Relaxed surfaces of GeAg2Mg29O32 (Cmmm)

Miller indices refer to the conventional cell with roughly a = 12.1 Å, b = 12.0 Å, c = 8.5 Å. A slab's termination, or an adsorbate's site, needn't be the most stable one. Unless it was free, the lattice is the bulk crystal's, which may come from another functional.

A (110) slab (2 Ag, 1 Ge, 29 Mg and 32 O atoms), relaxed in r2SCAN with the first 32 atoms held:
64
Lattice="8.5059 0 0 0 8.5121 0 0 0 21.098" pbc="T T F"
Ag 2.105 0 8.008
Mg 6.279 0 8.137
Mg 4.141 2.124 8.112
O 6.278 2.171 8.136
Mg 8.395 2.154 8.096
O 1.988 2.307 8.124
Mg 2.016 4.256 8.097
O 4.152 4.256 8.118
Mg 6.254 4.256 8.112
O 8.364 4.256 8.137
O 1.988 6.205 8.124
O 6.278 6.341 8.136
Mg 4.141 6.388 8.112
Mg 8.395 6.358 8.096
O 4.342 0 8.188
O 8.278 0 8.33
O 6.455 0 10.138
Mg 4.109 0 10.238
Ge 8.362 0 10.238
O 8.362 2.002 10.238
O 4.109 2.096 10.238
Mg 1.998 2.154 10.223
Mg 4.109 4.256 10.238
O 6.261 4.256 10.222
Mg 8.362 4.256 10.238
Mg 1.998 6.358 10.223
O 4.109 6.416 10.238
O 8.362 6.51 10.238
O 1.764 0 10.338
Mg 6.22 2.154 10.253
O 1.957 4.256 10.254
Mg 6.22 6.358 10.253
O 2.004 0.001 5.62
Mg 8.432 0 5.934
O 2.011 4.255 5.943
Mg 4.143 0 6.018
O 6.312 0.001 6.009
Mg 2.018 2.115 6.012
O 4.149 2.113 6.036
O 8.393 2.107 6.038
Mg 4.136 4.257 6.048
O 6.275 4.256 5.993
Mg 8.4 4.256 6.045
Mg 2.02 6.398 6.011
O 4.149 6.399 6.035
O 8.394 6.407 6.039
Mg 6.27 2.123 6.07
Mg 6.273 6.389 6.07
O 8.441 0 12.158
O 3.923 0.002 12.291
Mg 4.106 2.113 12.311
Mg 8.329 2.16 12.318
Mg 1.98 4.254 12.312
O 4.072 4.257 12.317
Mg 6.204 4.257 12.318
O 8.375 4.255 12.292
Mg 4.103 6.4 12.311
Mg 8.331 6.352 12.318
Mg 1.961 0.001 12.351
O 1.943 2.148 12.364
O 6.237 2.273 12.352
O 6.238 6.239 12.353
O 1.943 6.364 12.364
Ag 6.175 8.509 12.978

A (110) slab (2 Ag, 1 Ge, 29 Mg and 32 O atoms), relaxed in r2SCAN with the first 16 atoms held:
64
Lattice="8.5059 0 0 0 8.5121 0 0 0 21.098" pbc="T T F"
Ag 6.175 8.509 5.62
Mg 1.961 0.001 6.247
O 1.943 2.148 6.234
O 6.237 2.273 6.245
O 6.238 6.239 6.245
O 1.943 6.364 6.234
O 3.923 0.002 6.307
Mg 4.106 2.113 6.287
Mg 8.329 2.16 6.28
Mg 1.98 4.254 6.286
O 4.072 4.257 6.281
Mg 6.204 4.257 6.28
O 8.375 4.255 6.306
Mg 4.103 6.4 6.287
Mg 8.331 6.352 6.28
O 8.441 0 6.44
O 1.758 0 8.278
Mg 4.181 0 8.347
Ge 8.334 0 8.336
Mg 6.221 2.121 8.334
Mg 6.221 6.392 8.334
O 6.414 0 8.403
O 8.356 1.999 8.361
Mg 2.002 2.121 8.374
O 4.113 2.088 8.365
O 1.962 4.256 8.353
Mg 4.108 4.256 8.365
O 6.26 4.256 8.377
Mg 8.366 4.256 8.368
Mg 2.002 6.391 8.374
O 4.113 6.425 8.364
O 8.357 6.513 8.361
O 8.251 0.001 10.239
O 6.272 2.147 10.448
O 1.99 2.291 10.447
O 4.15 4.256 10.445
O 8.36 4.257 10.431
O 1.993 6.222 10.447
O 6.273 6.366 10.448
O 4.319 8.511 10.42
Mg 6.272 0 10.507
Mg 4.125 2.111 10.469
Mg 8.397 2.133 10.488
Mg 2.01 4.256 10.476
Mg 6.25 4.256 10.457
Mg 4.125 6.401 10.469
Mg 8.397 6.38 10.488
Ag 2.033 0 10.737
Mg 6.263 2.132 12.514
Mg 4.136 4.256 12.517
Mg 8.393 4.256 12.522
Mg 6.263 6.381 12.514
Mg 4.138 0 12.592
O 6.308 0 12.613
Mg 2.019 2.132 12.588
O 4.142 2.12 12.556
O 8.392 2.104 12.554
O 2.003 4.256 12.632
O 6.273 4.256 12.58
Mg 2.019 6.38 12.588
O 4.142 6.392 12.557
O 8.393 6.409 12.553
Mg 8.426 0 12.724
O 2.003 0 13.057

A (110) slab with OH added as an adsorbate (2 Ag, 1 Ge, 1 H, 29 Mg and 33 O atoms, net moment 1 μB), relaxed in r2SCAN with the first 16 atoms held:
66
Lattice="8.5059 0 0 0 8.5121 0 0 0 21.098" pbc="T T F"
O 2.004 0.001 5.62
Mg 8.432 0 5.934
O 2.011 4.255 5.943
Mg 4.143 0 6.018
O 6.312 0.001 6.009
Mg 2.018 2.115 6.012
O 4.149 2.113 6.036
O 8.393 2.107 6.038
Mg 4.136 4.257 6.048
O 6.275 4.256 5.993
Mg 8.4 4.256 6.045
Mg 2.02 6.398 6.011
O 4.149 6.399 6.035
O 8.394 6.407 6.039
Mg 6.27 2.123 6.07
Mg 6.273 6.389 6.07
Ag 2.048 0.001 7.973
O 4.315 0 8.15
Mg 6.273 0.001 8.088
Mg 4.154 2.121 8.128
Mg 8.376 2.143 8.108
O 1.997 2.229 8.111
O 6.273 2.156 8.132
Mg 2.012 4.256 8.11
O 4.136 4.259 8.13
Mg 6.256 4.259 8.129
O 8.384 4.251 8.146
O 2.002 6.283 8.114
Mg 4.158 6.394 8.127
O 6.274 6.36 8.131
Mg 8.376 6.363 8.116
O 8.264 8.509 8.313
O 6.406 0.003 10.151
O 8.365 1.985 10.199
O 4.109 2.092 10.2
O 1.964 4.257 10.204
Mg 4.117 4.26 10.227
O 6.268 4.267 10.199
Mg 2.004 6.394 10.243
O 4.121 6.43 10.211
O 8.367 6.502 10.195
O 1.808 0.002 10.284
Mg 4.221 0.007 10.268
Ge 8.326 0.019 10.259
Mg 1.99 2.121 10.255
Mg 6.239 2.121 10.273
Mg 8.367 4.22 10.253
Mg 6.238 6.404 10.275
O 8.453 8.462 12.068
O 1.985 2.144 12.33
Mg 4.093 2.148 12.297
O 6.162 2.292 12.287
Mg 1.974 4.258 12.297
O 4.068 4.282 12.289
Mg 6.218 4.276 12.304
O 8.376 4.263 12.298
O 1.963 6.378 12.335
Mg 4.124 6.401 12.313
Mg 8.329 6.373 12.323
O 3.996 8.51 12.313
Mg 1.975 0.014 12.359
O 6.238 6.28 12.352
Mg 8.312 2.107 12.621
Ag 6.174 0.147 13.173
O 7.923 1.165 14.33
H 7.642 1.574 15.151

A (110) slab with OH added as an adsorbate (2 Ag, 1 Ge, 1 H, 29 Mg and 33 O atoms), relaxed in r2SCAN with the first 16 atoms held:
66
Lattice="8.5059 0 0 0 8.5121 0 0 0 21.098" pbc="T T F"
O 2.004 0.001 5.62
Mg 8.432 0 5.934
O 2.011 4.255 5.943
Mg 4.143 0 6.018
O 6.312 0.001 6.009
Mg 2.018 2.115 6.012
O 4.149 2.113 6.036
O 8.393 2.107 6.038
Mg 4.136 4.257 6.048
O 6.275 4.256 5.993
Mg 8.4 4.256 6.045
Mg 2.02 6.398 6.011
O 4.149 6.399 6.035
O 8.394 6.407 6.039
Mg 6.27 2.123 6.07
Mg 6.273 6.389 6.07
Ag 2.049 -0.001 7.966
Mg 6.274 0.001 8.089
Mg 4.15 2.121 8.126
Mg 8.379 2.144 8.107
O 1.996 2.239 8.114
O 6.274 2.155 8.134
Mg 2.012 4.255 8.109
O 4.139 4.259 8.131
Mg 6.256 4.258 8.128
O 8.381 4.251 8.147
O 2.001 6.272 8.116
Mg 4.155 6.394 8.125
O 6.275 6.36 8.133
Mg 8.379 6.361 8.115
O 4.317 0 8.153
O 8.265 8.51 8.316
O 6.407 0.003 10.155
O 8.364 1.987 10.205
Mg 1.989 2.12 10.248
O 4.107 2.093 10.201
O 1.963 4.257 10.209
Mg 4.117 4.261 10.224
O 6.267 4.266 10.202
Mg 2.004 6.393 10.237
O 4.121 6.429 10.212
O 8.367 6.501 10.198
O 1.812 0.002 10.287
Mg 4.216 0.007 10.26
Ge 8.328 0.017 10.257
Mg 6.238 2.121 10.267
Mg 8.366 4.222 10.251
Mg 6.237 6.405 10.272
O 8.454 8.462 12.068
Mg 1.978 0.009 12.349
O 1.984 2.141 12.333
Mg 4.085 2.153 12.291
O 6.157 2.293 12.287
Mg 1.973 4.259 12.296
O 4.067 4.281 12.291
Mg 6.218 4.279 12.305
O 8.375 4.262 12.3
O 1.965 6.379 12.336
Mg 4.125 6.398 12.31
Mg 8.328 6.375 12.322
O 4.003 8.509 12.311
O 6.237 6.281 12.355
Mg 8.319 2.104 12.607
Ag 6.16 0.165 13.152
O 7.885 1.164 14.317
H 7.545 1.595 15.104

A (110) slab with O added as an adsorbate (2 Ag, 1 Ge, 29 Mg and 33 O atoms), relaxed in r2SCAN with the first 16 atoms held:
65
Lattice="8.5059 0 0 0 8.5121 0 0 0 21.098" pbc="T T F"
O 2.004 0.001 5.62
Mg 8.432 0 5.934
O 2.011 4.255 5.943
Mg 4.143 0 6.018
O 6.312 0.001 6.009
Mg 2.018 2.115 6.012
O 4.149 2.113 6.036
O 8.393 2.107 6.038
Mg 4.136 4.257 6.048
O 6.275 4.256 5.993
Mg 8.4 4.256 6.045
Mg 2.02 6.398 6.011
O 4.149 6.399 6.035
O 8.394 6.407 6.039
Mg 6.27 2.123 6.07
Mg 6.273 6.389 6.07
Ag 2.05 8.508 7.936
Mg 6.272 0.001 8.095
Mg 4.139 2.118 8.119
Mg 8.393 2.14 8.106
O 6.28 2.151 8.145
O 1.99 2.295 8.135
Mg 2.015 4.259 8.104
O 4.154 4.256 8.137
Mg 6.255 4.256 8.123
O 1.995 6.218 8.14
Mg 4.132 6.399 8.12
O 6.275 6.362 8.14
Mg 8.397 6.364 8.108
O 4.324 0.005 8.175
O 8.365 4.249 8.155
O 8.254 0.007 8.362
O 6.395 0.003 10.178
Mg 1.999 2.108 10.172
O 4.116 2.095 10.23
Mg 8.376 4.234 10.23
O 1.973 4.254 10.238
Mg 4.11 4.26 10.222
O 6.265 4.252 10.208
Mg 2.001 6.407 10.21
O 4.11 6.434 10.223
Mg 6.223 6.392 10.246
O 8.361 6.492 10.21
Mg 4.184 0.008 10.264
O 8.366 1.996 10.276
Mg 6.234 2.122 10.255
Ge 8.318 8.505 10.279
O 1.748 0.021 10.378
O 8.364 8.429 12.13
O 3.918 0.015 12.305
Mg 4.197 2.118 12.316
O 2.139 2.328 12.292
O 4.095 4.295 12.298
Mg 6.206 4.27 12.291
O 8.387 4.25 12.287
Mg 1.993 4.362 12.298
O 6.239 6.243 12.334
Mg 8.303 6.331 12.301
Mg 4.128 6.409 12.299
Mg 8.246 2.142 12.433
O 6.225 2.28 12.364
O 1.94 6.374 12.361
Mg 1.926 8.43 12.448
Ag 6.153 8.489 13.041
O 1.44 1.657 13.449

A (110) slab with O added as an adsorbate (2 Ag, 1 Ge, 29 Mg and 33 O atoms), relaxed in r2SCAN with the first 16 atoms held:
65
Lattice="8.5059 0 0 0 8.5121 0 0 0 21.098" pbc="T T F"
O 2.004 0.001 5.62
Mg 8.432 0 5.934
O 2.011 4.255 5.943
Mg 4.143 0 6.018
O 6.312 0.001 6.009
Mg 2.018 2.115 6.012
O 4.149 2.113 6.036
O 8.393 2.107 6.038
Mg 4.136 4.257 6.048
O 6.275 4.256 5.993
Mg 8.4 4.256 6.045
Mg 2.02 6.398 6.011
O 4.149 6.399 6.035
O 8.394 6.407 6.039
Mg 6.27 2.123 6.07
Mg 6.273 6.389 6.07
Ag 2.055 0 7.938
Mg 4.134 2.122 8.12
Mg 8.391 2.149 8.103
O 6.274 2.157 8.136
O 1.99 2.278 8.123
Mg 2.011 4.256 8.107
O 4.15 4.259 8.136
Mg 6.257 4.26 8.126
O 2 6.235 8.126
Mg 4.144 6.395 8.121
O 6.276 6.36 8.138
Mg 8.391 6.356 8.112
Mg 6.275 8.51 8.084
O 4.328 0 8.156
O 8.367 4.251 8.153
O 8.258 8.511 8.327
Mg 4.215 0.006 10.238
O 6.402 0.007 10.162
Ge 8.327 0.016 10.24
O 8.361 1.988 10.216
Mg 1.982 2.123 10.226
O 4.1 2.095 10.204
Mg 6.234 2.119 10.238
O 1.962 4.256 10.23
Mg 4.115 4.266 10.217
O 6.265 4.26 10.226
Mg 2.004 6.391 10.22
O 4.126 6.429 10.219
O 8.365 6.493 10.201
O 1.825 0.002 10.285
Mg 8.367 4.226 10.251
Mg 6.239 6.409 10.269
O 8.469 8.453 12.046
O 4.065 0 12.32
O 1.98 2.13 12.348
Mg 4.043 2.186 12.273
O 6.116 2.27 12.278
Mg 1.967 4.276 12.297
O 4.073 4.281 12.295
Mg 6.227 4.289 12.323
O 8.367 4.257 12.313
O 1.979 6.389 12.338
Mg 4.136 6.39 12.307
Mg 8.326 6.387 12.328
Mg 1.997 8.504 12.337
O 6.238 6.308 12.373
Mg 8.357 2.088 12.612
Ag 6.108 0.312 13.152
O 7.609 1.041 14.169

A (110) slab with O added as an adsorbate (2 Ag, 1 Ge, 29 Mg and 33 O atoms, net moment 2 μB), relaxed in r2SCAN with the first 16 atoms held:
65
Lattice="8.5059 0 0 0 8.5121 0 0 0 21.098" pbc="T T F"
O 2.004 0.001 5.62
Mg 8.432 0 5.934
O 2.011 4.255 5.943
Mg 4.143 0 6.018
O 6.312 0.001 6.009
Mg 2.018 2.115 6.012
O 4.149 2.113 6.036
O 8.393 2.107 6.038
Mg 4.136 4.257 6.048
O 6.275 4.256 5.993
Mg 8.4 4.256 6.045
Mg 2.02 6.398 6.011
O 4.149 6.399 6.035
O 8.394 6.407 6.039
Mg 6.27 2.123 6.07
Mg 6.273 6.389 6.07
Ag 2.052 0 7.938
Mg 6.276 0 8.091
Mg 4.138 2.12 8.123
Mg 8.388 2.145 8.107
O 6.276 2.155 8.139
O 1.989 2.272 8.127
Mg 2.01 4.256 8.107
O 4.148 4.258 8.134
Mg 6.256 4.26 8.126
O 1.998 6.24 8.126
Mg 4.144 6.396 8.122
O 6.277 6.361 8.138
Mg 8.389 6.362 8.112
O 4.328 0 8.162
O 8.369 4.251 8.154
O 8.258 0.002 8.334
Mg 4.209 0.004 10.246
O 6.408 0.004 10.175
O 8.358 1.987 10.235
Mg 1.989 2.121 10.231
O 4.106 2.093 10.207
Mg 8.365 4.233 10.245
O 1.96 4.256 10.224
Mg 4.112 4.264 10.216
O 6.264 4.263 10.215
Mg 2.004 6.392 10.224
O 4.121 6.428 10.217
O 8.364 6.503 10.209
O 1.809 0 10.295
Ge 8.332 0.009 10.253
Mg 6.23 2.121 10.252
Mg 6.234 6.407 10.27
O 8.474 8.448 12.081
O 1.978 2.137 12.338
Mg 4.065 2.172 12.28
O 6.15 2.288 12.293
Mg 1.97 4.264 12.293
O 4.069 4.276 12.292
Mg 6.214 4.288 12.307
O 8.367 4.257 12.303
O 1.969 6.376 12.34
Mg 4.118 6.385 12.305
Mg 8.325 6.373 12.331
Mg 1.988 8.51 12.342
O 4.012 8.508 12.315
O 6.231 6.292 12.364
Mg 8.327 2.109 12.521
Ag 6.076 0.204 13.143
O 7.78 0.911 14.134

A (110) slab with O2H added as an adsorbate (2 Ag, 1 Ge, 1 H, 29 Mg and 34 O atoms, net moment 1 μB), relaxed in r2SCAN with the first 16 atoms held:
67
Lattice="8.5059 0 0 0 8.5121 0 0 0 21.098" pbc="T T F"
O 2.004 0.001 5.62
Mg 8.432 0 5.934
O 2.011 4.255 5.943
Mg 4.143 0 6.018
O 6.312 0.001 6.009
Mg 2.018 2.115 6.012
O 4.149 2.113 6.036
O 8.393 2.107 6.038
Mg 4.136 4.257 6.048
O 6.275 4.256 5.993
Mg 8.4 4.256 6.045
Mg 2.02 6.398 6.011
O 4.149 6.399 6.035
O 8.394 6.407 6.039
Mg 6.27 2.123 6.07
Mg 6.273 6.389 6.07
Ag 2.045 0.001 7.927
Mg 6.274 0.001 8.092
Mg 4.141 2.12 8.121
Mg 8.388 2.148 8.11
O 6.276 2.154 8.141
O 1.992 2.279 8.13
Mg 2.011 4.257 8.106
O 4.15 4.257 8.134
Mg 6.256 4.257 8.129
O 1.996 6.234 8.128
Mg 4.141 6.394 8.12
O 6.276 6.36 8.141
Mg 8.389 6.363 8.112
O 8.366 4.255 8.154
O 4.325 8.51 8.159
O 8.255 0.002 8.342
Mg 4.194 0.001 10.231
O 6.403 0.001 10.175
O 8.359 2 10.231
Mg 1.997 2.123 10.22
O 4.118 2.094 10.211
Mg 8.366 4.242 10.243
O 1.961 4.259 10.224
Mg 4.113 4.258 10.214
O 6.264 4.259 10.224
Mg 1.999 6.391 10.217
O 4.119 6.42 10.216
O 8.36 6.506 10.22
O 1.81 -0.001 10.289
Ge 8.33 0.007 10.255
Mg 6.231 2.11 10.272
Mg 6.23 6.406 10.266
O 8.45 8.497 12.079
Mg 1.98 0.006 12.328
O 1.983 2.138 12.322
Mg 4.084 2.156 12.282
Mg 1.967 4.255 12.286
O 4.074 4.266 12.294
Mg 6.217 4.26 12.306
O 8.366 4.257 12.307
O 1.962 6.379 12.34
Mg 4.094 6.369 12.292
Mg 8.328 6.393 12.35
O 3.998 8.505 12.282
Mg 8.335 2.097 12.45
O 6.193 2.243 12.359
O 6.223 6.281 12.37
Ag 6.032 0.04 13.155
O 8.277 1.381 14.509
O 7.531 0.142 14.657
H 7.86 1.93 15.186

A (110) slab with O2H added as an adsorbate (2 Ag, 1 Ge, 1 H, 29 Mg and 34 O atoms, net moment 1 μB), relaxed in r2SCAN with the first 16 atoms held:
67
Lattice="8.5059 0 0 0 8.5121 0 0 0 21.098" pbc="T T F"
O 2.004 0.001 5.62
Mg 8.432 0 5.934
O 2.011 4.255 5.943
Mg 4.143 0 6.018
O 6.312 0.001 6.009
Mg 2.018 2.115 6.012
O 4.149 2.113 6.036
O 8.393 2.107 6.038
Mg 4.136 4.257 6.048
O 6.275 4.256 5.993
Mg 8.4 4.256 6.045
Mg 2.02 6.398 6.011
O 4.149 6.399 6.035
O 8.394 6.407 6.039
Mg 6.27 2.123 6.07
Mg 6.273 6.389 6.07
Ag 2.049 0.001 7.934
Mg 4.144 2.116 8.12
O 6.275 2.15 8.137
Mg 8.388 2.148 8.11
O 1.996 2.273 8.124
Mg 2.012 4.258 8.104
O 4.148 4.256 8.132
Mg 6.255 4.255 8.126
O 1.992 6.242 8.129
Mg 4.142 6.394 8.124
O 6.277 6.358 8.142
Mg 8.387 6.37 8.11
Mg 6.275 8.508 8.094
O 8.369 4.262 8.151
O 4.327 8.509 8.163
O 8.255 8.511 8.339
O 8.363 2.01 10.205
Mg 2.004 2.124 10.216
O 4.12 2.087 10.212
O 6.264 4.248 10.207
O 1.963 4.259 10.217
Mg 4.109 4.251 10.215
Mg 8.369 4.279 10.235
Mg 1.995 6.391 10.228
O 4.115 6.42 10.214
O 8.355 6.523 10.242
Mg 4.204 8.509 10.247
O 6.409 8.505 10.181
O 1.8 0 10.289
Mg 6.232 2.106 10.258
Mg 6.229 6.388 10.278
Ge 8.334 8.508 10.261
O 8.463 0.051 12.094
Mg 1.988 0.007 12.331
O 3.989 0.011 12.295
O 1.961 2.141 12.329
Mg 4.104 2.125 12.299
Mg 8.342 2.155 12.316
O 4.066 4.232 12.287
Mg 6.212 4.218 12.279
Mg 1.973 4.254 12.29
O 8.372 4.256 12.285
O 1.975 6.377 12.331
Mg 4.073 6.362 12.291
O 6.24 2.228 12.35
O 6.158 6.202 12.365
Mg 8.341 6.403 12.486
Ag 6.142 8.455 13.106
H 6.416 6.091 14.245
O 7.777 7.337 14.298
O 6.868 6.52 15.011

A (110) slab with O2H added as an adsorbate (2 Ag, 1 Ge, 1 H, 29 Mg and 34 O atoms, net moment 1 μB), relaxed in r2SCAN with the first 16 atoms held:
67
Lattice="8.5059 0 0 0 8.5121 0 0 0 21.098" pbc="T T F"
O 2.004 0.001 5.62
Mg 8.432 0 5.934
O 2.011 4.255 5.943
Mg 4.143 0 6.018
O 6.312 0.001 6.009
Mg 2.018 2.115 6.012
O 4.149 2.113 6.036
O 8.393 2.107 6.038
Mg 4.136 4.257 6.048
O 6.275 4.256 5.993
Mg 8.4 4.256 6.045
Mg 2.02 6.398 6.011
O 4.149 6.399 6.035
O 8.394 6.407 6.039
Mg 6.27 2.123 6.07
Mg 6.273 6.389 6.07
Ag 2.046 0 7.93
Mg 6.274 0.001 8.092
Mg 4.142 2.119 8.121
Mg 8.388 2.147 8.11
O 6.276 2.154 8.141
O 1.992 2.278 8.129
Mg 2.011 4.256 8.105
O 4.15 4.257 8.134
Mg 6.256 4.256 8.128
O 1.996 6.234 8.128
Mg 4.142 6.394 8.12
O 6.276 6.359 8.14
Mg 8.389 6.363 8.112
O 8.366 4.254 8.155
O 4.326 8.51 8.16
O 8.255 0.002 8.342
Mg 4.199 0.001 10.233
O 6.403 0.001 10.175
O 8.359 1.999 10.231
Mg 1.997 2.122 10.222
O 4.118 2.093 10.211
Mg 8.366 4.242 10.243
O 1.961 4.258 10.224
Mg 4.113 4.258 10.214
O 6.264 4.258 10.223
Mg 1.999 6.391 10.218
O 4.119 6.42 10.216
O 8.36 6.505 10.22
O 1.806 -0.001 10.29
Ge 8.329 0.008 10.258
Mg 6.231 2.111 10.272
Mg 6.231 6.404 10.267
O 8.449 8.496 12.085
Mg 1.98 0.004 12.328
O 1.984 2.138 12.322
Mg 4.085 2.155 12.284
Mg 1.968 4.255 12.286
O 4.072 4.266 12.294
Mg 6.217 4.261 12.305
O 8.368 4.256 12.306
O 1.962 6.378 12.34
Mg 4.096 6.369 12.293
Mg 8.327 6.392 12.348
O 3.997 8.504 12.283
Mg 8.334 2.101 12.45
O 6.193 2.248 12.355
O 6.223 6.278 12.37
Ag 6.028 0.044 13.166
O 8.248 1.429 14.513
O 7.522 0.184 14.667
H 7.778 2.003 15.131

A (110) slab with O2H added as an adsorbate (2 Ag, 1 Ge, 1 H, 29 Mg and 34 O atoms, net moment 1 μB), relaxed in r2SCAN with the first 16 atoms held:
67
Lattice="8.5059 0 0 0 8.5121 0 0 0 21.098" pbc="T T F"
O 2.004 0.001 5.62
Mg 8.432 0 5.934
O 2.011 4.255 5.943
Mg 4.143 0 6.018
O 6.312 0.001 6.009
Mg 2.018 2.115 6.012
O 4.149 2.113 6.036
O 8.393 2.107 6.038
Mg 4.136 4.257 6.048
O 6.275 4.256 5.993
Mg 8.4 4.256 6.045
Mg 2.02 6.398 6.011
O 4.149 6.399 6.035
O 8.394 6.407 6.039
Mg 6.27 2.123 6.07
Mg 6.273 6.389 6.07
Ag 2.054 0.001 7.924
Mg 6.277 0 8.093
Mg 4.132 2.112 8.119
Mg 8.398 2.141 8.11
O 6.276 2.151 8.145
O 1.992 2.297 8.136
Mg 2.013 4.256 8.103
O 4.156 4.257 8.137
Mg 6.254 4.256 8.122
O 1.992 6.216 8.143
Mg 4.131 6.399 8.121
O 6.279 6.36 8.142
Mg 8.399 6.374 8.107
O 8.359 4.261 8.156
O 4.333 8.508 8.18
O 8.251 8.505 8.362
O 8.354 2.007 10.223
Mg 2.002 2.113 10.199
O 4.119 2.085 10.22
Mg 6.23 2.107 10.244
O 1.967 4.255 10.227
Mg 4.108 4.254 10.214
O 6.26 4.272 10.225
Mg 8.371 4.277 10.226
Mg 1.997 6.395 10.208
O 4.129 6.422 10.227
Mg 6.234 6.402 10.234
O 6.404 8.501 10.195
O 8.344 6.508 10.266
O 1.759 8.507 10.326
Mg 4.231 8.51 10.27
Ge 8.324 8.501 10.287
O 8.422 0.023 12.149
Mg 1.977 0.014 12.344
O 1.956 2.142 12.331
Mg 4.077 2.11 12.292
Mg 8.367 2.167 12.3
O 6.231 2.253 12.326
Mg 1.989 4.239 12.282
O 4.075 4.242 12.295
Mg 6.206 4.199 12.283
O 8.371 4.247 12.277
O 1.98 6.36 12.322
Mg 4.018 6.401 12.285
O 3.971 8.507 12.319
O 6.153 6.187 12.367
Mg 8.448 6.351 12.467
H 6.261 6.558 13.296
Ag 6.232 0.353 13.402
O 8.06 6.828 14.455
O 6.767 7.139 14.671

A (110) slab (2 Ag, 1 Ge, 29 Mg and 32 O atoms), relaxed in r2SCAN with the first 16 atoms held:
64
Lattice="8.5059 0 0 0 8.5121 0 0 0 21.098" pbc="T T F"
O 2.004 0.001 5.62
Mg 8.432 0 5.934
O 2.011 4.255 5.943
Mg 4.143 0 6.018
O 6.312 0.001 6.009
Mg 2.018 2.115 6.012
O 4.149 2.113 6.036
O 8.393 2.107 6.038
Mg 4.136 4.257 6.048
O 6.275 4.256 5.993
Mg 8.4 4.256 6.045
Mg 2.02 6.398 6.011
O 4.149 6.399 6.035
O 8.394 6.407 6.039
Mg 6.27 2.123 6.07
Mg 6.273 6.389 6.07
Ag 2.057 0.001 7.922
Mg 6.277 0.001 8.094
Mg 4.133 2.116 8.121
Mg 8.396 2.14 8.106
O 6.276 2.151 8.145
O 1.992 2.296 8.142
Mg 2.014 4.256 8.103
O 4.154 4.256 8.138
Mg 6.253 4.256 8.122
O 1.995 6.216 8.142
Mg 4.133 6.397 8.121
O 6.277 6.362 8.145
Mg 8.397 6.373 8.106
O 8.362 4.257 8.154
O 4.333 8.511 8.182
O 8.253 0.001 8.352
O 6.417 0 10.195
O 8.357 2 10.233
Mg 2.003 2.122 10.215
O 4.117 2.088 10.228
O 1.965 4.257 10.232
Mg 4.11 4.256 10.218
O 6.262 4.256 10.212
Mg 8.369 4.256 10.216
Mg 2.004 6.39 10.214
O 4.117 6.424 10.229
O 8.358 6.514 10.233
O 1.749 0 10.325
Mg 4.204 0 10.254
Ge 8.329 0 10.27
Mg 6.224 2.123 10.261
Mg 6.225 6.391 10.261
O 8.434 0 12.172
Mg 1.968 0 12.334
O 3.934 0.001 12.295
Mg 4.102 2.119 12.305
Mg 8.333 2.173 12.319
Mg 1.985 4.257 12.285
O 4.072 4.256 12.304
Mg 6.205 4.257 12.296
O 8.382 4.256 12.279
Mg 8.334 6.34 12.318
Mg 4.102 6.394 12.305
O 1.946 2.145 12.353
O 6.241 2.271 12.355
O 6.243 6.241 12.356
O 1.947 6.367 12.353
Ag 6.172 0 13.023
